Relaxed structures: F-43m AlAs(111)A on I222 Ag2BaSnS4(010)

8 cells of AlAs(111)A on 2 of Ag2BaSnS4(010), with [10-1] along [001]; the film is strained by +0.9% and −1.4% in the plane and +0.2% along its normal. The learned potential PET-MAD placed the film on the substrate, for up to three pairs of terminations. DFT then relaxed up to 6 Å on each side of the interface, with the rest of the substrate held and the rest of the film rigid, and the same atoms of each slab alone.

The interface (28 Ag, 56 Al, 56 As, 14 Ba, 56 S and 14 Sn atoms), relaxed in r2SCAN+rVV10:
224
Lattice="0 8.0893 0 -13.6903 0 0 0 0 60.48" pbc="T T F"
S -8.95 2.489 6.64
S -2.105 2.489 6.64
S -11.586 5.597 6.638
S -4.741 5.597 6.638
Sn -10.266 4.047 7.893
Sn -3.421 4.047 7.893
Ag -6.978 2.587 8.047
Ag -0.133 2.587 8.047
Ag -13.553 5.498 8.051
Ag -6.707 5.498 8.051
Ba -10.265 8.087 8.171
Ba -3.42 8.087 8.171
S -11.735 2.684 9.302
S -4.889 2.684 9.302
S -8.799 5.408 9.301
S -1.954 5.408 9.301
S -8.255 1.387 10.299
S -1.41 1.387 10.299
S -12.282 6.705 10.299
S -5.437 6.705 10.299
Ag -10.295 1.523 11.649
Ag -3.45 1.523 11.649
Ba -6.845 4.046 11.622
Ba 0 4.046 11.622
Ag -10.239 6.562 11.647
Ag -3.394 6.562 11.647
Sn -6.846 0.002 11.668
Sn -0.001 0.002 11.668
S -12.3 1.379 13.056
S -5.455 1.379 13.056
S -8.236 6.71 13.056
S -1.39 6.71 13.056
S -8.877 2.666 13.848
S -2.032 2.666 13.848
S -11.658 5.423 13.848
S -4.813 5.423 13.848
Ba -10.268 0 15.239
Ba -3.423 0 15.239
Ag -6.845 2.521 15.239
Ag 0 2.521 15.239
Sn -10.268 4.045 15.239
Sn -3.423 4.045 15.239
Ag -6.845 5.568 15.239
Ag 0 5.568 15.239
S -11.658 2.666 16.631
S -4.813 2.666 16.631
S -8.877 5.423 16.631
S -2.032 5.423 16.631
S -8.236 1.379 17.423
S -1.39 1.379 17.423
S -12.3 6.71 17.423
S -5.455 6.71 17.423
Sn -6.845 0 18.815
Sn 0 0 18.815
Ag -10.268 1.523 18.815
Ag -3.423 1.523 18.815
Ba -6.845 4.045 18.815
Ba 0 4.045 18.815
Ag -10.268 6.566 18.815
Ag -3.423 6.566 18.815
S -12.3 1.379 20.206
S -5.455 1.379 20.206
S -8.236 6.71 20.206
S -1.39 6.71 20.206
S -8.877 2.666 20.998
S -2.032 2.666 20.998
S -11.658 5.423 20.998
S -4.813 5.423 20.998
Ba -10.268 0 22.39
Ba -3.423 0 22.39
Ag -6.845 2.521 22.39
Ag 0 2.521 22.39
Sn -10.268 4.045 22.39
Sn -3.423 4.045 22.39
Ag -6.845 5.568 22.39
Ag 0 5.568 22.39
S -11.658 2.666 23.781
S -4.813 2.666 23.781
S -8.877 5.423 23.781
S -2.032 5.423 23.781
S -8.236 1.379 24.573
S -1.39 1.379 24.573
S -12.3 6.71 24.573
S -5.455 6.71 24.573
Ag -10.182 6.479 25.845
Sn -6.793 0.05 25.94
Ag -10.285 1.51 25.948
Ag -3.383 1.533 25.992
Ba -6.877 4.049 25.973
Ba 0 4.043 26.048
Ag -3.404 6.566 25.964
Sn -0.007 8.065 25.979
S -5.465 1.509 27.309
S -8.127 6.677 27.268
S -12.323 1.379 27.362
S -1.408 6.733 27.431
S -11.446 5.43 27.858
S -8.933 2.636 28.195
S -4.807 5.42 28.214
S -2.085 2.549 28.428
Ba -10.097 7.961 29.328
Ba -3.797 0.089 29.484
Sn -10.53 3.92 29.515
Ag -6.804 6.123 29.52
Ag -13.434 5.794 29.581
Ag -0.164 1.524 29.714
Sn -3.384 4.145 29.66
Ag -7.188 2.244 29.878
As -12.686 3.553 30.776
S -8.856 5.241 30.78
S -2.142 5.828 30.904
S -4.953 2.832 30.987
S -12.664 7.773 30.95
As -7.05 0.045 31.179
Al -8.479 1.121 33.051
Al -12.138 3.47 33.095
Al -8.827 5.338 33.053
Al -1.875 5.545 33.142
Al -12.266 7.52 33.087
Al -5.632 7.65 33.121
Al -5.288 3.441 33.172
Al -1.883 1.452 33.681
As -9.81 3.234 33.835
As -6.49 5.466 33.886
As -9.923 7.399 33.898
As -3.181 7.522 33.868
As -3.013 3.548 34.003
As -13.289 5.484 33.991
As -13.241 1.465 34.063
As -6.41 1.56 34.218
Al -9.879 3.443 36.341
Al -13.311 5.498 36.43
Al -6.468 5.481 36.38
Al -9.9 7.512 36.381
Al -3.058 7.519 36.41
Al -13.305 1.452 36.493
Al -3.039 3.484 36.478
Al -6.471 1.466 36.581
As -11.013 1.45 37.26
As -4.168 1.45 37.26
As -7.591 3.472 37.26
As -0.746 3.472 37.26
As -11.013 5.495 37.26
As -4.168 5.495 37.26
As -7.591 7.517 37.26
As -0.746 7.517 37.26
Al -11.029 1.449 39.715
Al -4.184 1.449 39.715
Al -7.606 3.472 39.715
Al -0.761 3.472 39.715
Al -11.029 5.494 39.715
Al -4.184 5.494 39.715
Al -7.606 7.516 39.715
Al -0.761 7.516 39.715
As -8.732 1.45 40.538
As -1.886 1.45 40.538
As -12.154 3.472 40.538
As -5.309 3.472 40.538
As -8.732 5.495 40.538
As -1.886 5.495 40.538
As -12.154 7.517 40.538
As -5.309 7.517 40.538
Al -8.747 1.449 42.992
Al -1.902 1.449 42.992
Al -12.17 3.472 42.992
Al -5.325 3.472 42.992
Al -8.747 5.494 42.992
Al -1.902 5.494 42.992
Al -12.17 7.516 42.992
Al -5.325 7.516 42.992
As -13.295 1.45 43.815
As -6.45 1.45 43.815
As -9.872 3.472 43.815
As -3.027 3.472 43.815
As -13.295 5.495 43.815
As -6.45 5.495 43.815
As -9.872 7.517 43.815
As -3.027 7.517 43.815
Al -13.311 1.449 46.269
Al -6.466 1.449 46.269
Al -9.888 3.472 46.269
Al -3.043 3.472 46.269
Al -13.311 5.494 46.269
Al -6.466 5.494 46.269
Al -9.888 7.516 46.269
Al -3.043 7.516 46.269
As -11.013 1.45 47.092
As -4.168 1.45 47.092
As -7.591 3.472 47.092
As -0.746 3.472 47.092
As -11.013 5.495 47.092
As -4.168 5.495 47.092
As -7.591 7.517 47.092
As -0.746 7.517 47.092
Al -4.156 1.457 49.547
Al -11.001 5.501 49.547
Al -10.988 1.457 49.554
Al -7.59 3.463 49.553
Al -0.746 3.494 49.553
Al -4.143 5.502 49.554
Al -7.591 7.538 49.553
Al -0.745 7.508 49.553
As -8.703 1.456 50.346
As -1.858 5.501 50.346
As -1.834 1.456 50.372
As -12.137 3.463 50.372
As -5.29 3.496 50.373
As -8.679 5.501 50.372
As -12.136 7.541 50.373
As -5.291 7.508 50.372
Al -8.69 1.462 52.807
Al -2.333 1.461 52.784
Al -5.021 3.037 52.778
Al -11.867 3.927 52.772
Al -9.178 5.505 52.784
Al -1.845 5.506 52.807
Al -11.866 7.082 52.778
Al -5.021 7.971 52.772
As -6.451 1.458 53.868
As -9.786 3.437 53.856
As -2.94 3.527 53.854
As -13.296 5.503 53.868
As -2.941 7.482 53.856
As -9.786 7.572 53.854

The strained slab of F-43m AlAs(111)A alone (56 Al and 56 As atoms), relaxed in r2SCAN+rVV10:
112
Lattice="0 8.0893 0 -13.6903 0 0 0 0 35.84" pbc="T T F"
As -11.002 5.5 6.678
As -4.157 5.501 6.676
Al -12.056 3.854 8.305
Al -5.211 3.854 8.302
Al -12.056 7.146 8.303
Al -5.211 7.147 8.301
Al -9.162 5.501 8.392
Al -2.318 5.501 8.391
As -13.097 1.456 8.901
As -6.25 1.456 8.902
Al -8.633 1.456 8.984
Al -1.79 1.456 8.983
As -13.603 5.501 9.251
As -6.756 5.501 9.25
As -9.906 3.421 9.403
As -3.062 3.422 9.402
As -9.906 7.58 9.402
As -3.062 7.58 9.402
Al -13.281 1.458 11.569
Al -6.436 1.458 11.569
Al -13.359 5.503 11.692
Al -6.514 5.503 11.692
Al -9.883 3.474 11.811
Al -3.038 3.473 11.811
Al -9.883 7.533 11.811
Al -3.038 7.533 11.811
As -11.014 1.458 12.548
As -4.169 1.458 12.548
As -7.592 3.481 12.548
As -0.747 3.481 12.548
As -11.014 5.503 12.548
As -4.169 5.503 12.548
As -7.592 7.525 12.548
As -0.747 7.525 12.548
Al -11.03 1.458 15.002
Al -4.185 1.458 15.002
Al -7.608 3.48 15.002
Al -0.762 3.48 15.002
Al -11.03 5.503 15.002
Al -4.185 5.503 15.002
Al -7.608 7.525 15.002
Al -0.762 7.525 15.002
As -8.733 1.458 15.825
As -1.887 1.458 15.825
As -12.155 3.481 15.825
As -5.31 3.481 15.825
As -8.733 5.503 15.825
As -1.887 5.503 15.825
As -12.155 7.525 15.825
As -5.31 7.525 15.825
Al -8.748 1.458 18.279
Al -1.903 1.458 18.279
Al -12.171 3.48 18.279
Al -5.326 3.48 18.279
Al -8.748 5.503 18.279
Al -1.903 5.503 18.279
Al -12.171 7.525 18.279
Al -5.326 7.525 18.279
As -13.296 1.458 19.102
As -6.451 1.458 19.102
As -9.873 3.481 19.102
As -3.028 3.481 19.102
As -13.296 5.503 19.102
As -6.451 5.503 19.102
As -9.873 7.525 19.102
As -3.028 7.525 19.102
Al -13.312 1.458 21.557
Al -6.467 1.458 21.557
Al -9.889 3.48 21.557
Al -3.044 3.48 21.557
Al -13.312 5.503 21.557
Al -6.467 5.503 21.557
Al -9.889 7.525 21.557
Al -3.044 7.525 21.557
As -11.014 1.458 22.38
As -4.169 1.458 22.38
As -7.592 3.481 22.38
As -0.747 3.481 22.38
As -11.014 5.503 22.38
As -4.169 5.503 22.38
As -7.592 7.525 22.38
As -0.747 7.525 22.38
Al -10.989 1.466 24.842
Al -4.157 1.465 24.835
Al -7.591 3.472 24.841
Al -0.747 3.502 24.841
Al -11.002 5.51 24.835
Al -4.144 5.51 24.842
Al -7.592 7.547 24.841
Al -0.746 7.516 24.841
As -8.704 1.465 25.634
As -1.859 5.509 25.634
As -1.835 1.465 25.66
As -12.138 3.472 25.659
As -5.291 3.505 25.661
As -8.68 5.509 25.66
As -12.137 7.55 25.661
As -5.292 7.517 25.659
Al -8.691 1.47 28.094
Al -2.334 1.47 28.072
Al -5.022 3.046 28.066
Al -11.868 3.936 28.06
Al -9.179 5.514 28.072
Al -1.846 5.515 28.094
Al -11.867 7.091 28.066
Al -5.022 7.98 28.06
As -9.787 3.446 29.144
As -2.941 3.536 29.142
As -2.942 7.49 29.144
As -9.787 7.581 29.142
As -6.452 1.467 29.155
As -13.297 5.512 29.155

The interface (28 Ag, 56 Al, 56 As, 14 Ba, 56 S and 14 Sn atoms), relaxed in r2SCAN+rVV10:
224
Lattice="0 8.0893 0 -13.6903 0 0 0 0 61.44" pbc="T T F"
S -8.95 2.489 6.862
S -2.105 2.489 6.862
S -11.586 5.597 6.86
S -4.741 5.597 6.86
Sn -10.266 4.047 8.115
Sn -3.421 4.047 8.115
Ag -6.978 2.587 8.269
Ag -0.133 2.587 8.269
Ag -13.553 5.498 8.273
Ag -6.707 5.498 8.273
Ba -10.265 8.087 8.393
Ba -3.42 8.087 8.393
S -11.735 2.684 9.524
S -4.889 2.684 9.524
S -8.799 5.408 9.523
S -1.954 5.408 9.523
S -8.255 1.387 10.521
S -1.41 1.387 10.521
S -12.282 6.705 10.521
S -5.437 6.705 10.521
Ba -6.845 4.046 11.844
Ba 0 4.046 11.844
Sn -6.846 0.002 11.89
Sn -0.001 0.002 11.89
Ag -10.295 1.523 11.871
Ag -3.45 1.523 11.871
Ag -10.239 6.562 11.868
Ag -3.394 6.562 11.868
S -12.3 1.379 13.277
S -5.455 1.379 13.277
S -8.236 6.71 13.277
S -1.39 6.71 13.277
S -8.877 2.666 14.07
S -2.032 2.666 14.07
S -11.658 5.423 14.07
S -4.813 5.423 14.07
Ba -10.268 0 15.461
Ba -3.423 0 15.461
Ag -6.845 2.521 15.461
Ag 0 2.521 15.461
Sn -10.268 4.045 15.461
Sn -3.423 4.045 15.461
Ag -6.845 5.568 15.461
Ag 0 5.568 15.461
S -11.658 2.666 16.852
S -4.813 2.666 16.852
S -8.877 5.423 16.852
S -2.032 5.423 16.852
S -8.236 1.379 17.645
S -1.39 1.379 17.645
S -12.3 6.71 17.645
S -5.455 6.71 17.645
Sn -6.845 0 19.036
Sn 0 0 19.036
Ag -10.268 1.523 19.036
Ag -3.423 1.523 19.036
Ba -6.845 4.045 19.036
Ba 0 4.045 19.036
Ag -10.268 6.566 19.036
Ag -3.423 6.566 19.036
S -12.3 1.379 20.428
S -5.455 1.379 20.428
S -8.236 6.71 20.428
S -1.39 6.71 20.428
S -8.877 2.666 21.22
S -2.032 2.666 21.22
S -11.658 5.423 21.22
S -4.813 5.423 21.22
Ba -10.268 0 22.611
Ba -3.423 0 22.611
Ag -6.845 2.521 22.611
Ag 0 2.521 22.611
Sn -10.268 4.045 22.611
Sn -3.423 4.045 22.611
Ag -6.845 5.568 22.611
Ag 0 5.568 22.611
S -11.658 2.666 24.003
S -4.813 2.666 24.003
S -8.877 5.423 24.003
S -2.032 5.423 24.003
S -8.236 1.379 24.795
S -1.39 1.379 24.795
S -12.3 6.71 24.795
S -5.455 6.71 24.795
Sn -6.843 0.004 26.195
Ag -10.272 1.493 26.167
Ag -3.39 1.489 26.216
Ba -6.835 4.047 26.197
Ba -0.017 4.038 26.21
Ag -10.262 6.582 26.173
Ag -3.442 6.597 26.204
Sn -0.02 8.068 26.193
S -12.294 1.365 27.548
S -5.42 1.363 27.587
S -8.24 6.707 27.57
S -1.429 6.719 27.599
S -8.835 2.603 28.442
S -11.643 5.433 28.445
S -4.817 5.477 28.528
S -2.038 2.55 28.577
Ag -13.653 2.498 29.796
Ag -6.827 2.556 29.753
Sn -10.317 3.942 29.842
Ag -13.613 5.422 29.811
Ag -6.83 5.473 29.844
Ba -10.291 8.088 29.763
Sn -3.426 4.034 29.896
Ba -3.523 8.073 30.001
S -11.677 2.498 31.147
S -8.898 5.512 31.057
S -1.95 5.559 31.079
S -4.908 2.608 31.195
Al -5.367 3.274 33.511
Al -8.596 5.225 33.459
Al -1.75 5.489 33.496
As -6.217 5.524 33.722
As -6.267 1.04 33.829
Al -1.717 1.215 33.849
As -13.065 5.162 33.78
Al -12.262 7.402 33.847
As -3.195 7.431 33.797
Al -8.594 1.514 33.859
As -13.061 1.567 33.856
As -10.062 3.374 33.924
As -9.793 7.423 33.883
As -2.926 3.352 33.973
Al -6.321 5.378 36.201
Al -13.166 1.349 36.341
Al -6.34 1.322 36.3
Al -9.731 3.379 36.343
Al -13.17 5.376 36.264
Al -2.929 7.428 36.287
Al -2.913 3.38 36.434
Al -9.75 7.412 36.404
As -4.046 1.34 37.178
As -10.869 1.356 37.188
As -7.425 3.371 37.163
As -0.594 3.373 37.178
As -10.89 5.387 37.176
As -4.053 5.417 37.16
As -7.434 7.379 37.159
As -0.616 7.399 37.15
Al -10.868 1.344 39.623
Al -4.023 1.344 39.623
Al -7.445 3.367 39.623
Al -0.6 3.367 39.623
Al -10.868 5.389 39.623
Al -4.023 5.389 39.623
Al -7.445 7.411 39.623
Al -0.6 7.411 39.623
As -8.57 1.345 40.445
As -1.725 1.345 40.445
As -11.993 3.367 40.445
As -5.148 3.367 40.445
As -8.57 5.389 40.445
As -1.725 5.389 40.445
As -11.993 7.412 40.445
As -5.148 7.412 40.445
Al -8.586 1.344 42.9
Al -1.741 1.344 42.9
Al -12.009 3.367 42.9
Al -5.164 3.367 42.9
Al -8.586 5.389 42.9
Al -1.741 5.389 42.9
Al -12.009 7.411 42.9
Al -5.164 7.411 42.9
As -13.134 1.345 43.723
As -6.289 1.345 43.723
As -9.711 3.367 43.723
As -2.866 3.367 43.723
As -13.134 5.389 43.723
As -6.289 5.389 43.723
As -9.711 7.412 43.723
As -2.866 7.412 43.723
Al -13.149 1.344 46.177
Al -6.304 1.344 46.177
Al -9.727 3.367 46.177
Al -2.882 3.367 46.177
Al -13.149 5.389 46.177
Al -6.304 5.389 46.177
Al -9.727 7.411 46.177
Al -2.882 7.411 46.177
As -10.852 1.345 47
As -4.007 1.345 47
As -7.429 3.367 47
As -0.584 3.367 47
As -10.852 5.389 47
As -4.007 5.389 47
As -7.429 7.412 47
As -0.584 7.412 47
Al -10.868 1.344 49.454
Al -4.023 1.344 49.454
Al -7.445 3.367 49.454
Al -0.6 3.367 49.454
Al -10.868 5.389 49.454
Al -4.023 5.389 49.454
Al -7.445 7.411 49.454
Al -0.6 7.411 49.454
As -8.569 1.349 50.206
As -1.724 1.34 50.207
As -11.981 3.366 50.202
As -8.569 5.385 50.207
As -1.724 5.394 50.206
As -5.135 7.411 50.202
As -5.15 3.367 50.439
As -11.995 7.412 50.439
Al -1.785 1.202 52.633
Al -8.63 1.5 52.63
Al -11.786 3.374 52.625
Al -8.63 5.247 52.633
Al -1.785 5.545 52.63
Al -4.941 7.418 52.625
Al -5.144 3.379 53.017
Al -11.989 7.423 53.017
As -6.301 1.246 53.53
As -13.152 1.465 53.524
As -2.73 3.372 53.505
As -13.147 5.291 53.53
As -6.307 5.509 53.524
As -9.575 7.416 53.505
As -9.662 3.373 53.756
As -2.816 7.418 53.756
Al -0.549 3.377 54.525
Al -7.394 7.421 54.525

The strained slab of F-43m AlAs(111)A alone (56 Al and 56 As atoms), relaxed in r2SCAN+rVV10:
112
Lattice="0 8.0893 0 -13.6903 0 0 0 0 34.56" pbc="T T F"
As -6.201 1.091 6.932
Al -1.708 1.166 6.917
As -13.047 1.55 6.932
Al -8.553 1.473 6.916
As -10.046 3.342 6.944
Al -5.396 3.343 6.92
As -13.047 5.135 6.933
Al -8.553 5.212 6.916
Al -1.708 5.517 6.917
As -6.202 5.595 6.931
Al -12.241 7.387 6.921
As -3.201 7.386 6.945
As -2.922 3.341 7.002
As -9.767 7.388 7.002
Al -13.167 1.329 9.409
Al -6.322 1.316 9.409
Al -9.756 3.345 9.414
Al -13.167 5.36 9.409
Al -6.322 5.374 9.408
Al -2.911 7.389 9.414
Al -2.904 3.344 9.516
Al -9.749 7.389 9.515
As -10.877 1.332 10.295
As -4.033 1.312 10.295
As -7.448 3.345 10.286
As -0.591 3.345 10.293
As -10.877 5.357 10.295
As -4.032 5.377 10.295
As -7.436 7.39 10.293
As -0.603 7.39 10.286
Al -10.855 1.325 12.744
Al -4.01 1.325 12.744
Al -7.433 3.348 12.744
Al -0.588 3.348 12.744
Al -10.855 5.37 12.744
Al -4.01 5.37 12.744
Al -7.433 7.392 12.744
Al -0.588 7.392 12.744
As -8.558 1.326 13.567
As -1.713 1.326 13.567
As -11.981 3.348 13.567
As -5.135 3.348 13.567
As -8.558 5.37 13.567
As -1.713 5.37 13.567
As -11.981 7.393 13.567
As -5.135 7.393 13.567
Al -8.574 1.325 16.021
Al -1.729 1.325 16.021
Al -11.996 3.348 16.021
Al -5.151 3.348 16.021
Al -8.574 5.37 16.021
Al -1.729 5.37 16.021
Al -11.996 7.392 16.021
Al -5.151 7.392 16.021
As -13.121 1.326 16.844
As -6.276 1.326 16.844
As -9.699 3.348 16.844
As -2.854 3.348 16.844
As -13.121 5.37 16.844
As -6.276 5.37 16.844
As -9.699 7.393 16.844
As -2.854 7.393 16.844
Al -13.137 1.325 19.299
Al -6.292 1.325 19.299
Al -9.715 3.348 19.299
Al -2.869 3.348 19.299
Al -13.137 5.37 19.299
Al -6.292 5.37 19.299
Al -9.715 7.392 19.299
Al -2.869 7.392 19.299
As -10.84 1.326 20.121
As -3.995 1.326 20.121
As -7.417 3.348 20.121
As -0.572 3.348 20.121
As -10.84 5.37 20.121
As -3.995 5.37 20.121
As -7.417 7.393 20.121
As -0.572 7.393 20.121
Al -10.855 1.325 22.576
Al -4.01 1.325 22.576
Al -7.433 3.348 22.576
Al -0.588 3.348 22.576
Al -10.855 5.37 22.576
Al -4.01 5.37 22.576
Al -7.433 7.392 22.576
Al -0.588 7.392 22.576
As -8.557 1.33 23.327
As -1.711 1.321 23.329
As -11.968 3.347 23.324
As -8.557 5.365 23.329
As -1.712 5.375 23.327
As -5.123 7.392 23.324
As -5.137 3.348 23.56
As -11.982 7.393 23.56
Al -11.774 3.355 25.746
Al -4.929 7.399 25.746
Al -1.773 1.183 25.754
Al -8.618 1.481 25.752
Al -8.618 5.228 25.754
Al -1.773 5.526 25.752
Al -5.131 3.36 26.139
Al -11.977 7.404 26.139
As -13.139 1.446 26.645
As -2.718 3.353 26.626
As -6.294 5.49 26.645
As -9.563 7.397 26.626
As -6.289 1.227 26.652
As -13.134 5.272 26.652
As -9.649 3.354 26.877
As -2.804 7.398 26.877
Al -0.537 3.357 27.646
Al -7.382 7.402 27.646
